Crystal record: FrRbSe3S (Cm)

FrRbSe3S was derived from FrRbO4 (C2/m; itself a constructed crystal) by replacing O by Se, then replacing 25% of the Se by S in an ordered pattern.

Method
We optimised the atoms and lattice with plane-wave PBEsol in our DFT code, keeping the symmetry. We then ran the hybrid HSE06 (VASP) and the hybrid HSE12s (VASP) on the result. For comparison we relaxed it with r2SCAN (our DFT code).

Computing times, on virtual CPUs of a shared AMD EPYC server
Method | k-points | One run
PBEsol (our DFT code) | 10×10×4 | 2.4 min on 1 CPU
r2SCAN (our DFT code) | 10×10×4 | 2.1 min on 1 CPU
HSE06 (VASP) | 8×8×4 | not given
HSE12s (VASP) | 8×8×4 | not given
One run is the wall time to compute the 6-atom cell from scratch, at fixed geometry with those k-points, plus any analysis of its bands, orbitals and charges, which differs between methods. HSE06 (VASP) takes its exact exchange from every second k-point along each axis.

The formation energy's elemental references include the S8 molecule. HSE06 tends to make a metal's bands too wide and its moments too large, so a GGA is often nearer to measurement. HSE12s tends to make a metal's bands too wide and its moments too large, so a GGA is often nearer to measurement. HSE12s is a refit of the screened hybrid HSE06, with more exact exchange of half the range. The density of states is a broadened average over interpolated bands, and can be 20% or more from the value at the Fermi level itself.

Structure
The crystal is monoclinic (Cm). Its primitive cell in JSON:
{"lattice_angstrom": [[4.2095, -2.2027, -0.7061], [4.2095, 2.2027, -0.7061], [-5.1023, 0.0, 11.3568]], "species": ["S", "Se", "Se", "Se", "Rb", "Fr"], "fractional": [[0.1332, 0.1332, 0.7571], [0.876, 0.876, 0.2402], [0.3582, 0.3582, 0.7203], [0.6403, 0.6403, 0.2832], [0.5004, 0.5004, 0.5076], [0.9918, 0.9918, 0.9915]]}

Properties
Property | Method and value
Formation energy (eV/atom) | PBEsol gives −0.591, r2SCAN gives −0.705
Volume per atom (Å³) | PBEsol gives 32.46, r2SCAN gives 34.87
Density of states within 0.4 eV of E_F (states/eV per atom) | PBEsol gives 0.45, HSE06 gives 0.28, r2SCAN gives 0.53, HSE12s gives 0.30

It has no band gap in PBEsol, and the states at the Fermi level are mainly Se p and S p. It has none in HSE06 or HSE12s either. The hybrid HSE06 in our DFT code has no result, as it relaxes the crystal to another structure. The hybrid HSE12s in our DFT code has no result, as it relaxes the crystal to another structure.

Stability
At 0 K, PBEsol finds almost no stiffness against one strain.